Relaxed structures from a DFT study of Mo(C6H6) adsorbed on Mo(110) precovered with 8.0 O per nm²

They can include metastable forms and reference structures, such as a clean host or a free molecule. Learned potentials proposed many of the starting structures, and made any amorphous part.

A slab (C6H6Mo65O9), relaxed in rev-vdW-DF2 with the first 32 atoms held:
86
Lattice="10.9074 0 0 -3.6358 10.2836 0 0 0 25" pbc="T T F"
Mo 0 0 6
Mo 2.727 0 6
Mo 5.454 0 6
Mo 8.181 0 6
Mo -0.909 2.571 6
Mo 1.818 2.571 6
Mo 4.545 2.571 6
Mo 7.272 2.571 6
Mo -1.818 5.142 6
Mo 0.909 5.142 6
Mo 3.636 5.142 6
Mo 6.363 5.142 6
Mo -2.727 7.713 6
Mo 0 7.713 6
Mo 2.727 7.713 6
Mo 5.454 7.713 6
Mo 0.909 1.285 8.226
Mo 3.636 1.285 8.226
Mo 6.363 1.285 8.226
Mo 9.089 1.285 8.226
Mo 0 3.856 8.226
Mo 2.727 3.856 8.226
Mo 5.454 3.856 8.226
Mo 8.181 3.856 8.226
Mo -0.909 6.427 8.226
Mo 1.818 6.427 8.226
Mo 4.545 6.427 8.226
Mo 7.272 6.427 8.226
Mo -1.818 8.998 8.226
Mo 0.909 8.998 8.226
Mo 3.636 8.998 8.226
Mo 6.363 8.998 8.226
Mo 2.718 0.003 10.41
Mo 5.456 0.014 10.392
Mo 6.353 5.149 10.431
Mo -3.629 10.271 10.435
Mo 4.55 10.282 10.427
Mo 1.82 2.544 10.477
Mo 4.532 2.571 10.501
Mo 7.256 2.564 10.481
Mo 9.996 2.564 10.512
Mo 0.906 5.145 10.473
Mo 3.62 5.138 10.498
Mo 9.073 5.137 10.471
Mo -2.722 7.724 10.504
Mo -0.016 7.721 10.453
Mo 2.736 7.716 10.496
Mo 5.459 7.712 10.49
Mo 0.851 9.122 12.535
Mo 1.018 1.239 12.677
Mo 3.724 1.303 12.685
Mo 6.478 1.278 12.659
Mo 9.196 1.26 12.692
Mo 0.006 3.859 12.683
Mo 5.496 3.899 12.686
Mo 8.057 3.962 12.685
Mo 4.59 6.333 12.705
Mo 7.228 6.43 12.671
Mo 1.73 6.494 12.744
Mo 3.549 9.042 12.657
Mo 6.252 9.052 12.687
Mo 2.593 3.931 12.792
Mo -0.86 6.403 12.771
Mo -1.864 8.979 12.759
O -0.323 2.213 13.845
O 7.838 2.229 13.84
O 5.107 2.325 13.835
O 4.874 8.06 13.832
O 2.372 2.239 13.884
O -1.387 4.755 13.876
O 3.103 5.527 13.915
O 7.581 8.009 13.862
O 2.075 8.219 13.932
Mo 0.139 7.973 14.687
H 8.514 6.447 15.694
H -0.271 5.173 16.014
C -1.494 6.967 16.019
H -2.452 8.927 16.065
C -0.291 6.243 16.222
C -1.528 8.378 16.231
C 0.887 6.922 16.617
H 1.831 6.383 16.693
C -0.364 9.042 16.713
C 0.838 8.322 16.885
H -0.38 10.122 16.861
H 1.753 8.852 17.152

A slab (C6H6Mo65O9), relaxed in rev-vdW-DF2 with the first 32 atoms held:
86
Lattice="10.9074 0 0 -3.6358 10.2836 0 0 0 25" pbc="T T F"
Mo 0 0 6
Mo 2.727 0 6
Mo 5.454 0 6
Mo 8.181 0 6
Mo -0.909 2.571 6
Mo 1.818 2.571 6
Mo 4.545 2.571 6
Mo 7.272 2.571 6
Mo -1.818 5.142 6
Mo 0.909 5.142 6
Mo 3.636 5.142 6
Mo 6.363 5.142 6
Mo -2.727 7.713 6
Mo 0 7.713 6
Mo 2.727 7.713 6
Mo 5.454 7.713 6
Mo 0.909 1.285 8.226
Mo 3.636 1.285 8.226
Mo 6.363 1.285 8.226
Mo 9.089 1.285 8.226
Mo 0 3.856 8.226
Mo 2.727 3.856 8.226
Mo 5.454 3.856 8.226
Mo 8.181 3.856 8.226
Mo -0.909 6.427 8.226
Mo 1.818 6.427 8.226
Mo 4.545 6.427 8.226
Mo 7.272 6.427 8.226
Mo -1.818 8.998 8.226
Mo 0.909 8.998 8.226
Mo 3.636 8.998 8.226
Mo 6.363 8.998 8.226
Mo 0.01 0.006 10.426
Mo 2.705 0.021 10.405
Mo 6.345 5.144 10.408
Mo -0.018 7.739 10.448
Mo 1.804 10.275 10.437
Mo 4.537 10.274 10.437
Mo 1.819 2.554 10.483
Mo 4.527 2.569 10.491
Mo 7.257 2.566 10.487
Mo 9.989 2.568 10.51
Mo 0.917 5.142 10.466
Mo 3.61 5.138 10.506
Mo -1.806 5.155 10.49
Mo -2.723 7.75 10.459
Mo 2.732 7.699 10.533
Mo 5.443 7.704 10.469
Mo 5.453 3.897 12.631
Mo 7.195 6.358 12.581
Mo 0.772 9.06 12.583
Mo 6.218 9.054 12.633
Mo 0.983 1.241 12.673
Mo 3.703 1.28 12.678
Mo 6.467 1.273 12.692
Mo 9.183 1.295 12.689
Mo 0.018 3.885 12.684
Mo 8.052 3.905 12.705
Mo -0.936 6.362 12.704
Mo 1.715 6.505 12.707
Mo -1.878 8.962 12.686
Mo 3.515 9.095 12.718
Mo 2.585 3.937 12.844
Mo 4.618 6.403 12.769
O -0.328 2.22 13.848
O 5.088 2.333 13.816
O 2.357 2.232 13.872
O 7.819 2.229 13.893
O -1.364 4.75 13.887
O 3.088 5.553 13.92
O -2.363 7.371 13.89
O 2.071 8.181 13.852
O 4.903 8.216 14.002
Mo 6.621 7.496 14.875
H 7.214 4.566 15.723
H 4.769 5.27 15.847
C 6.946 5.562 16.076
C 5.558 5.961 16.143
H -1.92 6.177 16.388
C 7.941 6.453 16.525
C 5.226 7.217 16.725
H 4.18 7.526 16.748
C 7.614 7.786 16.901
C 6.232 8.156 17.045
H -2.507 8.501 17.139
H 5.966 9.159 17.377

A slab (C6H6Mo65O9), relaxed in rev-vdW-DF2 with the first 32 atoms held:
86
Lattice="10.9074 0 0 -3.6358 10.2836 0 0 0 25" pbc="T T F"
Mo 0 0 6
Mo 2.727 0 6
Mo 5.454 0 6
Mo 8.181 0 6
Mo -0.909 2.571 6
Mo 1.818 2.571 6
Mo 4.545 2.571 6
Mo 7.272 2.571 6
Mo -1.818 5.142 6
Mo 0.909 5.142 6
Mo 3.636 5.142 6
Mo 6.363 5.142 6
Mo -2.727 7.713 6
Mo 0 7.713 6
Mo 2.727 7.713 6
Mo 5.454 7.713 6
Mo 0.909 1.285 8.226
Mo 3.636 1.285 8.226
Mo 6.363 1.285 8.226
Mo 9.089 1.285 8.226
Mo 0 3.856 8.226
Mo 2.727 3.856 8.226
Mo 5.454 3.856 8.226
Mo 8.181 3.856 8.226
Mo -0.909 6.427 8.226
Mo 1.818 6.427 8.226
Mo 4.545 6.427 8.226
Mo 7.272 6.427 8.226
Mo -1.818 8.998 8.226
Mo 0.909 8.998 8.226
Mo 3.636 8.998 8.226
Mo 6.363 8.998 8.226
Mo 2.722 -0.001 10.407
Mo 5.449 0.01 10.391
Mo 8.18 0 10.42
Mo -3.622 10.276 10.435
Mo 1.824 2.553 10.487
Mo 4.545 2.558 10.49
Mo 7.248 2.564 10.476
Mo 9.994 2.564 10.511
Mo 3.63 5.132 10.482
Mo 6.34 5.146 10.475
Mo 9.079 5.141 10.456
Mo 0.905 5.157 10.462
Mo -2.71 7.715 10.5
Mo -0.011 7.719 10.459
Mo 2.731 7.726 10.469
Mo 5.464 7.712 10.508
Mo 0.853 9.106 12.533
Mo 6.46 1.314 12.636
Mo 3.547 9.054 12.644
Mo 1.023 1.228 12.686
Mo 3.733 1.288 12.679
Mo 9.203 1.251 12.689
Mo 0.013 3.849 12.685
Mo 2.603 3.925 12.666
Mo 8.099 3.917 12.663
Mo 1.823 6.429 12.729
Mo 4.497 6.423 12.684
Mo 7.321 6.422 12.712
Mo -1.868 8.967 12.746
Mo 6.25 9.051 12.679
Mo 5.474 3.942 12.819
Mo -0.864 6.381 12.761
O 7.847 2.218 13.84
O 2.389 2.26 13.845
O 4.83 8.094 13.837
O -0.317 2.199 13.851
O 5.09 2.3 13.853
O -1.376 4.725 13.876
O 5.85 5.562 13.928
O 7.566 8.092 13.881
O 2.075 8.16 13.924
Mo 0.136 7.902 14.652
H 8.435 6.527 15.728
C -1.547 7.011 16.035
H -2.41 9.014 16.003
H -0.406 5.168 16.076
C -1.511 8.43 16.187
C -0.38 6.243 16.255
C 0.829 6.88 16.636
C -0.32 9.056 16.658
H 1.742 6.298 16.753
H -0.288 10.139 16.776
C 0.842 8.285 16.868
H 1.778 8.779 17.13

A slab (C6H6Mo65O9), relaxed in rev-vdW-DF2 with the first 32 atoms held:
86
Lattice="10.9074 0 0 -3.6358 10.2836 0 0 0 25" pbc="T T F"
Mo 0 0 6
Mo 2.727 0 6
Mo 5.454 0 6
Mo 8.181 0 6
Mo -0.909 2.571 6
Mo 1.818 2.571 6
Mo 4.545 2.571 6
Mo 7.272 2.571 6
Mo -1.818 5.142 6
Mo 0.909 5.142 6
Mo 3.636 5.142 6
Mo 6.363 5.142 6
Mo -2.727 7.713 6
Mo 0 7.713 6
Mo 2.727 7.713 6
Mo 5.454 7.713 6
Mo 0.909 1.285 8.226
Mo 3.636 1.285 8.226
Mo 6.363 1.285 8.226
Mo 9.089 1.285 8.226
Mo 0 3.856 8.226
Mo 2.727 3.856 8.226
Mo 5.454 3.856 8.226
Mo 8.181 3.856 8.226
Mo -0.909 6.427 8.226
Mo 1.818 6.427 8.226
Mo 4.545 6.427 8.226
Mo 7.272 6.427 8.226
Mo -1.818 8.998 8.226
Mo 0.909 8.998 8.226
Mo 3.636 8.998 8.226
Mo 6.363 8.998 8.226
Mo 0.013 0.003 10.441
Mo 2.708 0.01 10.402
Mo 1.812 2.542 10.45
Mo 6.346 5.15 10.412
Mo -0.011 7.735 10.445
Mo 1.81 10.277 10.439
Mo -0.911 2.578 10.521
Mo 4.522 2.561 10.47
Mo 7.261 2.553 10.487
Mo 0.907 5.16 10.454
Mo 3.633 5.154 10.455
Mo 9.078 5.167 10.498
Mo -2.732 7.736 10.475
Mo 2.747 7.706 10.535
Mo 5.46 7.729 10.507
Mo 4.558 10.275 10.453
Mo 2.649 3.95 12.629
Mo 5.484 3.913 12.624
Mo 7.205 6.383 12.638
Mo 0.802 9.075 12.586
Mo 9.213 1.245 12.722
Mo 1.041 1.294 12.698
Mo 3.713 1.3 12.67
Mo 6.486 1.293 12.694
Mo -0.034 3.872 12.668
Mo 8.05 3.946 12.692
Mo -0.898 6.395 12.72
Mo 1.667 6.494 12.728
Mo -1.825 9.025 12.655
Mo 3.556 9.04 12.715
Mo 6.245 9.055 12.717
Mo 4.546 6.298 12.754
O -2.49 7.466 13.8
O -0.315 2.236 13.861
O 7.861 2.232 13.88
O 5.073 2.311 13.89
O -1.368 4.798 13.887
O 4.94 8.056 13.887
O 2.091 8.171 13.853
O 2.494 2.345 13.981
O 2.961 5.466 14.027
Mo 4.025 3.886 14.961
H 6.928 4.27 15.776
H 5.486 6.358 15.898
C 5.905 4.209 16.145
C 5.088 5.396 16.222
H 5.985 2.076 16.501
C 5.383 2.979 16.62
C 3.784 5.31 16.789
H 3.155 6.203 16.795
C 4.01 2.859 16.947
C 3.198 4.059 17.061
H 3.577 1.884 17.165
H 2.156 3.989 17.37
